Relaxed structures from a DFT study of these cases:
- Cu on Ga's site with added H near the interface of amorphous Al2O3 on amorphous InGaZnO4
- Cu on Ga's site near the interface of amorphous Al2O3 on amorphous InGaZnO4

They can include metastable forms and reference structures, such as a clean host or a free molecule. Learned potentials proposed many of the starting structures, and made any amorphous part.

A periodic cell (Al52CuGa19HIn20O158Zn20, charge +2, net moment 1 μB), relaxed in r2SCAN:
271
Lattice="11 0 0 0 11 0 0 0 25.6374" pbc="T T T"
O 7.591 9.483 0.221
O 0.282 9.912 0.248
Ga 8.306 3.735 0.319
In 2.581 3.945 0.513
Zn 6.958 0.249 0.71
Zn 3.555 0.531 0.687
O 5.708 7.182 0.677
Ga 5.697 5.292 1.091
O 8.985 5.315 1.084
In 3.578 7.506 1.101
O 1.395 7.718 1.145
In 9.418 9.084 1.071
O 5.843 3.222 1.181
In 10.961 6.135 1.175
O 3.844 5.38 1.34
O 9.091 2.65 1.615
O 3.345 9.804 1.605
O 3.081 2.188 1.65
Zn 10.995 2.881 1.652
O 0.415 0.958 1.753
Zn 1.468 9.645 1.859
O 0.942 4.462 2.179
O 5.821 0.283 2.362
O 9.637 7.53 2.541
O 8.785 10.603 2.466
Ga 5.786 2.115 2.582
O 6.396 5.55 2.878
Zn 8.444 5.801 2.941
Ga 10.36 0.301 3.095
O 4.286 7.695 3.113
Ga 2.83 2.012 3.447
Zn 8.846 2.875 3.514
O 0.385 9.72 3.502
In 4.269 9.876 3.505
O 1.041 6.703 3.712
O 7.149 2.1 3.834
O 4.58 2.683 3.898
Zn 4.968 4.697 3.967
Ga 1.332 4.863 3.978
Ga 10.726 7.969 3.981
In 7.368 10.921 4.136
O 2.902 0.354 4.188
O 9.347 4.553 4.259
Zn 2.858 7.114 4.285
In 6.026 7.319 4.309
O 1.618 2.999 4.367
O 10.096 1.462 4.497
O 6.021 9.384 4.476
O 3.193 5.184 4.591
O 7.919 6.9 5.026
Zn 1.578 10.179 5.039
O 2.927 8.821 5.159
Ga 5.705 2.43 5.496
O 6.143 4.243 5.545
O 8.757 10.068 5.494
Zn 0.11 2.947 5.656
O 10.657 8.126 5.785
O 6.551 0.889 5.932
O 0.835 4.901 5.913
In 8.27 4.992 5.962
O 5.035 6.823 6.139
In 2.772 4.059 6.405
In 9.765 0.545 6.5
O 4.126 2.357 6.606
In 8.66 8.242 6.593
Zn 0.27 6.526 6.742
O 0.828 10.741 6.749
O 9.71 2.631 7.03
In 3.835 8.273 6.954
Zn 2.723 0.916 7.081
O 1.49 2.519 7.182
Zn 5.632 5.367 7.338
O 4.142 10.386 7.34
O 9.391 6.303 7.406
O 1.702 7.646 7.683
In 6.33 10.818 7.654
O 7.408 4.424 7.791
O 7.014 8.821 7.787
Ga 0.788 9.274 7.896
O 8.395 0.422 8.139
O 3.964 4.519 8.114
In 8.06 2.558 8.5
Ga 4.372 2.674 8.547
O 6.04 1.843 8.629
O 10.087 9.034 8.607
In 0.218 3.044 8.778
Zn 8.524 5.49 9.02
O 3.294 1.142 9.13
O 4.152 8.3 9.055
O 5.863 6.078 9.249
Ga 3.858 10.205 9.24
O 1.926 9.744 9.377
O 10.893 1.108 9.499
O 9.434 3.816 9.644
In 6.26 8.096 9.586
Zn 2.202 7.665 9.67
O 5.662 10.344 9.925
O 1.689 3.838 10.021
In 9.279 10.974 9.999
Zn 1.582 0.525 10.067
Ga 9.888 7.919 10.104
Ga 4.513 5.235 10.15
O 8.247 7.044 10.196
O 4.522 3.36 10.381
Zn 6.055 1.359 10.543
O 8.009 1.571 10.573
O 0.429 7.073 10.634
O 3.094 6.364 10.804
Ga 2.883 2.903 11.203
O 9.473 9.372 11.251
In 1.211 5.241 11.602
O 2.158 1.296 11.703
In 9.154 2.869 11.726
Cu 4.326 7.456 11.794
O 3.55 9.227 11.766
O 5.286 5.911 11.946
Zn 7.478 6.305 11.939
O 5.914 8.323 12.056
O 5.208 1.19 12.233
H 0.468 7.817 12.195
Zn 5.239 10.277 12.204
O 10.914 3.67 12.279
O 8.068 4.573 12.373
O 2.822 4.122 12.542
O 10.098 1.006 12.724
Ga 0.912 1.186 13.039
O 0.317 8.248 13.08
Ga 9.572 8.997 13.053
O 8.236 7.704 13.263
Ga 2.565 9.239 13.318
Zn 4.304 4.844 13.417
O 0.693 5.57 13.644
Ga 5.931 2.026 13.664
O 7.794 2.205 13.726
O 2.683 7.426 13.664
Ga 6.645 8.385 13.86
O 1.565 10.657 13.915
O 5.856 3.837 13.964
Al 7.729 4.077 14.036
O 6.325 10.176 14.04
Al 0.076 3.987 14.069
O 0.941 2.445 14.332
Al 0.932 7.045 14.471
O 9.534 9.953 14.584
In 9.314 1.09 14.772
O 9.432 3.851 14.83
O 7.459 5.583 15.035
O 3.339 9.323 15.127
O 4.095 5.741 15.263
O 5.742 7.593 15.278
O 5.331 1.445 15.352
O 10.348 7.267 15.385
Al 3.568 7.525 15.394
Al 6.211 10.926 15.649
Al 2.053 10.419 15.688
O 3.076 3.412 15.807
Al 5.807 5.738 15.827
Al 8.816 6.452 15.858
O 1.938 6.791 15.931
Al 9.927 8.928 15.979
Al 1.411 2.51 16.069
O 0.67 4.245 16.061
Al 2.422 5.041 16.099
O 7.841 0.358 16.2
O 2.272 1.005 16.298
O 8.299 8.159 16.329
O 0.552 9.621 16.347
Al 4.613 2.776 16.379
O 10.527 1.882 16.483
Al 9.824 3.599 16.661
O 5.746 4.13 16.731
O 5.63 9.732 16.809
Al 6.632 8.2 16.956
O 8.087 2.873 17.236
O 8.991 5.215 17.157
O 3.965 7.67 17.291
O 6.622 6.379 17.417
Al 7.295 4.421 17.574
O 2.769 10.158 17.674
Al 7.918 1.2 17.757
Al 4.249 9.312 17.828
O 4.322 1.952 17.9
O 2.53 5.176 17.88
Al 2.667 1.071 18.131
O 1.549 2.572 18.051
Al 1.011 9.583 18.078
Al 2.723 6.87 18.288
O 10.341 3.535 18.497
O 6.518 0.561 18.643
Al 10.896 1.788 18.618
O 1.379 7.952 18.6
O 10.208 9.096 18.558
O 9.336 0.824 18.75
Al 1.172 4.276 18.664
O 6.842 8.512 18.729
O 0.897 0.202 18.821
O 0.156 5.737 19.015
Al 7.238 6.783 19.17
Al 10.704 7.442 19.228
O 7.509 4.764 19.318
Al 9.463 5.024 19.257
Al 5.152 1.548 19.441
O 8.987 6.832 19.415
O 4.594 9.358 19.62
Al 9.488 10.31 19.649
Al 6.421 9.986 19.784
O 3.365 0.924 19.864
O 3.484 6.75 19.901
O 1.904 4.2 20.348
O 0.449 1.912 20.442
O 5.971 6.398 20.364
O 5.997 2.826 20.453
O 8.017 10.209 20.538
Al 0.996 0.202 20.706
Al 4.859 7.773 20.735
Al 6.156 4.635 20.789
O 5.582 0.374 20.866
O 2.137 9.791 20.859
Al 3.822 10.54 20.925
O 9.755 4.63 20.986
Al 2.974 5.463 20.968
O 0.149 7.486 21.03
O 10.497 10.301 21.065
Al 1.331 2.962 21.49
O 6.205 8.795 21.462
O 4.365 4.589 21.637
Al 6.584 1.659 21.822
Al 1.759 8.278 21.826
Al 0.014 5.661 21.858
O 1.745 6.337 21.991
O 3.626 8.174 22.036
Al 7.598 9.616 22.152
O 8.252 2.308 22.25
O 7.172 4.845 22.311
Al 8.806 4.116 22.404
O 1.008 0.485 22.521
O 2.726 2.43 22.499
O 0.532 4.005 22.657
O 3.892 10.915 22.756
Al 4.149 3.381 22.928
Al 10.618 10.25 22.876
O 6.991 0.099 23.026
O 9.082 9.063 22.98
O 5.617 2.41 23.133
O 9.788 5.951 23.1
Al 2.488 0.835 23.311
O 0.801 8.88 23.281
O 5.023 6.398 23.641
Al 6.587 5.748 23.734
Al 4.173 7.881 23.67
Al 9.275 7.46 23.79
Al 5.359 10.812 23.769
Al 8.687 1.679 23.876
O 10.004 0.513 24.178
O 9.325 3.518 24.173
O 7.579 7.163 24.208
Al 0.108 3.92 24.344
O 5.37 9.106 24.27
O 4.06 3.48 24.694
O 2.828 8.017 24.766
O 2.155 0.515 24.967
Al 5.713 2.641 25.033
Al 1.052 8.397 25.035
O 6.713 4.594 25.11
O 5.201 0.807 25.241
O 7.509 1.947 25.193
O 1.002 5.146 25.213
O 10.281 7.668 25.235
Al 6.57 8.218 25.233
O 0.584 2.563 25.35
Al 0.453 0.737 25.517

A periodic cell (Al52CuGa19HIn20O158Zn20, charge +2, net moment 1 μB), relaxed in r2SCAN:
271
Lattice="11 0 0 0 11 0 0 0 25.6374" pbc="T T T"
Ga 8.272 3.719 0.104
O 7.581 9.458 0.201
O 0.276 9.886 0.221
In 2.604 3.965 0.494
Zn 6.825 0.131 0.741
Zn 3.502 0.551 0.679
O 5.731 7.186 0.667
In 9.416 9.075 1.042
Ga 5.701 5.298 1.086
In 3.607 7.533 1.076
O 1.417 7.714 1.127
O 5.801 3.209 1.163
O 8.995 5.201 1.173
In 0.015 6.131 1.209
O 3.851 5.399 1.321
Zn 0.103 2.865 1.61
O 9.14 3.002 1.624
O 3.336 9.826 1.607
O 0.261 0.949 1.689
O 3.004 2.2 1.659
Zn 1.461 9.63 1.824
O 0.951 4.462 2.207
O 5.769 0.284 2.389
O 9.648 7.497 2.514
O 8.764 10.576 2.46
Ga 5.825 2.124 2.582
O 6.403 5.544 2.868
Zn 8.434 5.83 3.045
Ga 10.34 0.26 3.112
O 4.306 7.708 3.09
Ga 2.855 2.036 3.473
O 0.395 9.709 3.482
In 4.251 9.888 3.514
Zn 8.912 2.884 3.584
O 7.239 2.057 3.746
O 1.056 6.699 3.682
O 4.62 2.68 3.905
Zn 4.993 4.705 3.987
Ga 1.343 4.864 4.007
Ga 10.738 7.956 3.96
In 7.367 10.919 4.146
O 2.891 0.373 4.2
O 9.395 4.569 4.292
Zn 2.877 7.11 4.255
In 6.029 7.335 4.301
O 1.63 3.009 4.393
O 10.121 1.463 4.484
O 6.01 9.397 4.496
O 3.213 5.184 4.595
O 7.931 6.88 4.985
Zn 1.572 10.18 5.049
O 2.93 8.825 5.116
Ga 5.686 2.452 5.548
O 6.193 4.239 5.534
O 8.773 10.088 5.488
Zn 0.156 2.955 5.704
O 10.644 8.12 5.753
O 6.588 0.937 5.934
O 0.866 4.941 5.94
In 8.317 4.983 6.003
O 5.036 6.821 6.113
In 9.768 0.564 6.517
In 2.794 4.114 6.458
O 4.138 2.4 6.638
In 8.667 8.247 6.574
O 0.828 10.767 6.747
Zn 0.288 6.571 6.775
In 3.857 8.303 6.917
O 9.719 2.658 7.027
Zn 2.742 0.955 7.086
O 1.512 2.56 7.217
Zn 5.676 5.403 7.338
O 4.146 10.416 7.284
O 9.395 6.323 7.406
O 1.723 7.721 7.643
O 7.026 8.82 7.745
In 6.365 10.833 7.65
O 7.43 4.427 7.811
Ga 0.815 9.339 7.949
O 4.019 4.554 8.131
O 8.431 0.431 8.169
In 8.079 2.56 8.549
Ga 4.41 2.703 8.61
O 6.068 1.865 8.676
O 10.114 9.091 8.655
In 0.226 3.074 8.812
Zn 8.52 5.532 9.047
O 4.176 8.323 9.011
O 3.336 1.159 9.11
O 5.934 6.13 9.219
Ga 3.884 10.226 9.188
O 1.967 9.789 9.399
O 10.947 1.127 9.509
Zn 2.251 7.656 9.629
In 6.296 8.15 9.597
O 9.432 3.831 9.671
O 5.706 10.347 9.803
O 1.68 3.924 10.025
In 9.368 10.952 10.04
Zn 1.657 0.585 10.094
Ga 4.579 5.302 10.139
O 8.301 7.111 10.217
Ga 9.972 7.942 10.157
O 4.519 3.436 10.418
O 0.47 6.956 10.39
Zn 6.121 1.208 10.571
O 8.061 1.525 10.605
O 3.17 6.414 10.788
Ga 2.868 3.06 11.239
O 9.759 9.385 11.349
In 1.117 5.33 11.575
O 2.188 1.434 11.698
In 9.17 2.866 11.761
Cu 4.414 7.513 11.779
O 3.494 9.21 11.841
O 5.41 5.974 11.907
Zn 7.578 6.349 11.963
O 5.971 8.434 12.059
O 5.242 1.169 12.253
O 10.914 3.742 12.301
O 8.095 4.585 12.385
Zn 5.045 10.281 12.483
O 2.815 4.304 12.568
O 10.126 1.053 12.737
Ga 0.943 1.254 13.029
Ga 9.814 8.973 13.161
Zn 4.431 4.866 13.347
O 8.349 7.751 13.262
Ga 2.284 9.07 13.271
H 2.634 6.448 13.408
O 3.177 7.243 13.515
O 0.552 8.265 13.457
Ga 5.969 2.024 13.675
O 7.823 2.208 13.745
O 0.696 5.647 13.696
O 1.599 10.732 13.837
Ga 6.746 8.41 13.871
O 5.896 3.838 13.978
Al 0.097 4.026 14.096
Al 7.772 4.096 14.052
O 6.299 10.175 14.098
O 0.989 2.505 14.323
Al 0.624 7.009 14.746
O 9.524 9.939 14.675
In 9.326 1.06 14.786
O 9.45 3.852 14.844
O 7.457 5.602 15.035
O 3.174 9.199 15.012
O 5.704 7.597 15.248
O 4.126 5.686 15.325
O 5.346 1.453 15.358
Al 3.669 7.5 15.393
Al 2.008 10.422 15.586
O 10.206 7.245 15.716
Al 6.204 10.934 15.69
O 3.084 3.389 15.822
Al 5.823 5.685 15.834
O 1.993 6.79 15.801
Al 1.422 2.505 16.067
O 0.688 4.264 16.07
Al 2.47 5.035 16.087
Al 8.625 6.499 16.077
O 7.839 0.32 16.233
Al 9.841 8.996 16.201
O 2.266 0.979 16.276
O 8.147 8.258 16.326
O 0.555 9.634 16.317
Al 4.609 2.753 16.395
O 10.539 1.875 16.456
Al 9.819 3.574 16.665
O 5.754 4.096 16.762
O 5.539 9.754 16.806
Al 6.503 8.215 16.953
O 8.078 2.806 17.25
O 8.922 5.137 17.203
O 3.98 7.67 17.313
O 6.653 6.387 17.374
Al 7.279 4.316 17.631
O 2.775 10.163 17.679
Al 7.905 1.154 17.784
O 4.312 1.92 17.905
O 2.547 5.196 17.86
Al 4.224 9.313 17.884
O 1.554 2.561 18.043
Al 1.041 9.587 18.026
Al 2.658 1.044 18.12
Al 2.734 6.867 18.335
O 10.151 9.091 18.389
O 10.335 3.502 18.488
Al 10.899 1.778 18.627
Al 1.17 4.29 18.629
O 1.38 7.959 18.55
O 6.493 0.529 18.663
O 9.335 0.802 18.748
O 6.748 8.499 18.728
O 0.882 0.184 18.807
O 0.132 5.737 18.864
Al 9.47 5.038 19.206
Al 7.217 6.782 19.154
Al 10.71 7.427 19.226
O 7.464 4.754 19.337
O 8.959 6.839 19.312
Al 5.116 1.509 19.455
Al 9.489 10.267 19.6
O 4.576 9.358 19.66
Al 6.401 9.975 19.807
O 3.376 0.872 19.874
O 3.468 6.743 19.947
O 1.886 4.232 20.334
O 0.459 1.894 20.434
O 5.964 2.834 20.415
O 5.964 6.408 20.368
O 8.022 10.149 20.505
Al 0.975 0.178 20.697
Al 6.154 4.646 20.78
Al 4.852 7.769 20.754
O 2.083 9.754 20.841
O 5.618 0.375 20.921
O 9.772 4.68 20.932
O 0.133 7.477 20.949
O 10.468 10.299 21.026
Al 3.757 10.465 20.959
Al 2.956 5.466 21.052
Al 1.293 2.993 21.465
O 6.203 8.799 21.488
O 4.383 4.57 21.649
Al 6.574 1.738 21.748
Al 1.675 8.154 21.748
Al 0.065 5.783 21.781
O 3.621 8.25 22.007
O 1.834 6.278 22.142
Al 7.627 9.581 22.127
O 8.239 2.298 22.253
O 7.19 4.824 22.294
Al 8.883 4.154 22.393
O 0.985 0.43 22.523
O 2.686 2.428 22.483
O 0.454 3.979 22.628
Al 10.622 10.183 22.829
O 3.873 10.928 22.765
Al 4.13 3.344 22.905
O 9.821 5.981 23.039
O 9.082 9.041 22.972
O 7.104 0.09 23.1
O 5.596 2.344 23.125
Al 2.45 0.834 23.3
O 0.771 8.812 23.264
O 5.052 6.463 23.611
Al 4.155 7.923 23.631
Al 6.591 5.752 23.686
Al 5.364 10.84 23.731
Al 8.452 1.338 23.762
Al 9.307 7.447 23.763
O 9.941 0.431 24.141
O 9.302 3.692 24.171
O 7.61 7.134 24.203
O 5.381 9.134 24.241
Al 0.084 3.932 24.315
O 4.053 3.451 24.674
O 2.848 8.057 24.771
O 2.115 0.53 24.962
Al 5.684 2.615 25.034
Al 1.058 8.371 25.004
O 6.675 4.611 25.091
O 5.194 0.788 25.245
O 7.516 1.942 25.184
O 1.003 5.114 25.24
Al 6.566 8.196 25.176
O 0.504 2.537 25.302
O 10.269 7.617 25.258
Al 0.379 0.716 25.447

A periodic cell (Al52CuGa19HIn20O158Zn20, charge +2, net moment 1 μB), relaxed in r2SCAN:
271
Lattice="11 0 0 0 11 0 0 0 25.6374" pbc="T T T"
O 7.579 9.491 0.229
O 0.276 9.919 0.246
Ga 8.311 3.758 0.314
In 2.586 3.954 0.512
Zn 6.948 0.261 0.683
Zn 3.545 0.546 0.67
O 5.702 7.2 0.664
Ga 5.702 5.313 1.078
O 8.978 5.334 1.099
In 3.578 7.52 1.093
O 1.393 7.725 1.147
In 9.412 9.089 1.057
O 5.852 3.237 1.179
In 10.958 6.143 1.164
O 3.849 5.389 1.349
O 9.094 2.666 1.614
Zn 0 2.897 1.639
O 3.337 9.839 1.626
O 0.42 0.97 1.748
O 3.091 2.197 1.662
Zn 1.459 9.65 1.845
O 0.94 4.477 2.194
O 5.837 0.295 2.373
O 9.643 7.549 2.548
O 8.795 10.605 2.474
Ga 5.791 2.13 2.576
O 6.397 5.574 2.874
Zn 8.453 5.82 2.948
Ga 10.368 0.315 3.087
O 4.286 7.721 3.111
Ga 2.841 2.023 3.457
Zn 8.855 2.893 3.505
O 0.399 9.738 3.513
In 4.271 9.901 3.511
O 1.043 6.717 3.74
O 7.152 2.126 3.836
O 4.592 2.701 3.903
Zn 4.969 4.713 3.949
Ga 1.337 4.878 3.987
Ga 10.732 7.991 3.982
In 7.37 10.933 4.119
O 2.927 0.385 4.254
O 9.365 4.562 4.268
Zn 2.861 7.133 4.276
In 6.027 7.335 4.295
O 1.641 3.019 4.387
O 10.11 1.474 4.498
O 6.018 9.402 4.498
O 3.206 5.204 4.604
O 7.922 6.904 5.014
Zn 1.579 10.19 5.05
O 2.925 8.828 5.176
Ga 5.741 2.455 5.484
O 6.159 4.273 5.539
O 8.747 10.073 5.491
Zn 0.131 2.958 5.663
O 10.658 8.143 5.795
O 6.599 0.925 5.942
O 0.853 4.913 5.939
In 8.283 4.999 5.961
O 5.064 6.841 6.146
In 2.798 4.073 6.412
In 9.77 0.552 6.478
O 4.172 2.387 6.622
In 8.651 8.241 6.566
Zn 0.275 6.544 6.745
O 0.828 10.75 6.767
Zn 2.773 0.935 7.044
O 9.745 2.633 7.048
In 3.85 8.278 6.952
O 1.527 2.528 7.195
Zn 5.665 5.376 7.322
O 4.183 10.393 7.326
O 9.387 6.323 7.411
In 6.366 10.827 7.639
O 1.698 7.659 7.72
O 7.43 4.415 7.792
O 7.048 8.836 7.804
Ga 0.805 9.297 7.924
O 8.431 0.423 8.142
O 4.006 4.535 8.139
In 8.086 2.555 8.516
Ga 4.404 2.674 8.571
O 6.068 1.839 8.666
O 10.129 9.07 8.704
In 0.232 3.055 8.775
Zn 8.522 5.51 9.026
O 3.327 1.143 9.111
O 4.176 8.306 9.053
O 5.924 6.092 9.248
Ga 3.89 10.221 9.217
O 1.967 9.766 9.392
O 10.924 1.147 9.564
In 6.285 8.113 9.595
O 9.445 3.83 9.662
Zn 2.24 7.695 9.694
O 5.676 10.328 9.942
O 1.689 3.881 10.025
In 9.34 10.946 9.987
Zn 1.634 0.561 10.062
Ga 4.536 5.243 10.095
O 8.302 7.073 10.231
Ga 9.943 7.942 10.192
O 4.512 3.381 10.409
Zn 6.1 1.296 10.564
O 8.049 1.53 10.581
O 3.131 6.358 10.779
O 0.482 7.122 10.762
Ga 2.874 2.965 11.237
O 9.631 9.409 11.345
In 1.162 5.239 11.605
O 2.184 1.341 11.706
In 9.171 2.836 11.736
Cu 4.339 7.433 11.841
O 3.528 9.18 11.795
O 5.32 5.9 11.938
Zn 7.6 6.335 11.976
O 5.94 8.319 12.078
O 5.214 1.174 12.238
O 10.957 3.587 12.291
Zn 5.199 10.259 12.266
O 8.121 4.578 12.384
H 0.529 7.764 12.375
O 2.775 4.183 12.595
O 10.1 0.95 12.77
Ga 0.921 1.192 13.027
Ga 9.645 9.128 13.154
O 8.326 7.78 13.275
O 0.486 8.243 13.259
Ga 2.479 9.134 13.324
Zn 4.325 4.869 13.402
O 3.178 7.292 13.47
O 0.437 5.63 13.585
Ga 5.933 2.029 13.662
O 7.792 2.192 13.702
Ga 6.707 8.39 13.881
O 1.593 10.662 13.875
O 5.872 3.848 13.963
Al 7.753 4.07 14.036
O 6.325 10.169 14.05
Al 0.073 3.961 14.088
O 0.954 2.423 14.339
Al 0.586 6.949 14.643
O 9.581 9.959 14.735
In 9.324 1.109 14.808
O 9.425 3.754 14.848
O 7.478 5.6 15.008
O 3.259 9.239 15.069
O 5.338 1.44 15.347
O 4.149 5.692 15.319
O 5.718 7.584 15.257
Al 3.731 7.512 15.362
O 2.02 6.79 15.589
O 10.239 7.255 15.679
Al 2.051 10.421 15.651
Al 6.21 10.923 15.657
O 3.105 3.393 15.799
Al 5.849 5.667 15.826
O 0.714 4.286 15.96
Al 2.484 5.039 16.037
Al 8.653 6.496 16.048
Al 1.435 2.515 16.067
O 7.835 0.342 16.213
O 2.289 0.999 16.287
O 8.181 8.243 16.331
Al 9.883 8.986 16.251
O 0.601 9.604 16.331
Al 4.619 2.743 16.396
O 10.557 1.885 16.499
Al 9.787 3.556 16.681
O 5.774 4.084 16.746
O 5.566 9.734 16.783
Al 6.542 8.208 16.966
O 8.929 5.139 17.176
O 8.082 2.807 17.263
O 3.95 7.666 17.291
O 6.656 6.375 17.369
Al 7.284 4.324 17.641
O 2.795 10.171 17.663
Al 7.897 1.147 17.787
O 2.503 5.247 17.801
O 4.326 1.942 17.92
Al 4.243 9.308 17.869
O 1.569 2.602 18.027
Al 1.068 9.595 18.05
Al 2.67 1.071 18.135
Al 2.752 6.878 18.371
O 10.162 9.104 18.381
O 10.343 3.525 18.483
O 6.49 0.517 18.646
Al 10.903 1.79 18.608
Al 1.175 4.311 18.647
O 1.388 7.961 18.559
O 9.341 0.804 18.735
O 6.755 8.489 18.727
O 0.902 0.206 18.788
O 0.134 5.754 18.86
Al 9.476 5.054 19.213
Al 7.218 6.773 19.17
Al 10.714 7.436 19.246
O 7.489 4.758 19.34
O 8.963 6.852 19.302
Al 5.136 1.517 19.477
O 4.569 9.339 19.644
Al 9.488 10.283 19.61
Al 6.395 9.964 19.814
O 3.356 0.893 19.875
O 3.475 6.73 19.963
O 1.893 4.249 20.338
O 0.47 1.917 20.41
O 5.96 6.387 20.365
O 6.008 2.808 20.452
O 8.019 10.163 20.502
Al 0.995 0.2 20.689
Al 6.159 4.623 20.814
Al 4.861 7.762 20.774
O 2.092 9.762 20.828
O 5.582 0.356 20.882
O 9.786 4.724 20.937
O 0.125 7.49 20.972
O 10.482 10.325 21.023
Al 3.775 10.483 20.953
Al 2.959 5.472 21.085
Al 1.297 2.998 21.471
O 6.219 8.787 21.462
O 4.387 4.57 21.65
Al 6.613 1.666 21.83
Al 0.062 5.801 21.814
Al 1.677 8.185 21.771
O 3.621 8.248 22.019
Al 7.609 9.624 22.143
O 1.825 6.29 22.16
O 8.28 2.35 22.253
O 7.204 4.861 22.311
Al 8.892 4.205 22.396
O 1 0.476 22.5
O 2.692 2.46 22.498
O 0.435 3.976 22.633
Al 10.62 10.242 22.843
O 3.874 10.942 22.759
Al 4.144 3.366 22.931
O 6.996 0.109 23.008
O 9.081 9.086 22.982
O 5.616 2.4 23.133
O 9.792 5.956 23.084
Al 2.464 0.854 23.299
O 0.781 8.868 23.269
O 5.037 6.45 23.602
Al 6.592 5.769 23.718
Al 4.151 7.917 23.651
Al 5.356 10.841 23.749
Al 9.286 7.473 23.77
Al 8.72 1.732 23.876
O 10.015 0.537 24.173
O 9.327 3.553 24.212
O 7.588 7.18 24.201
Al 0.118 3.935 24.335
O 5.366 9.135 24.256
O 4.064 3.48 24.697
O 2.835 8.058 24.783
O 2.145 0.528 24.958
Al 5.723 2.654 25.029
Al 1.05 8.406 25.015
O 6.703 4.619 25.106
O 5.205 0.818 25.243
O 7.514 1.963 25.185
O 1.011 5.151 25.221
O 10.278 7.669 25.233
Al 6.562 8.234 25.209
O 0.596 2.578 25.351
Al 0.443 0.747 25.503
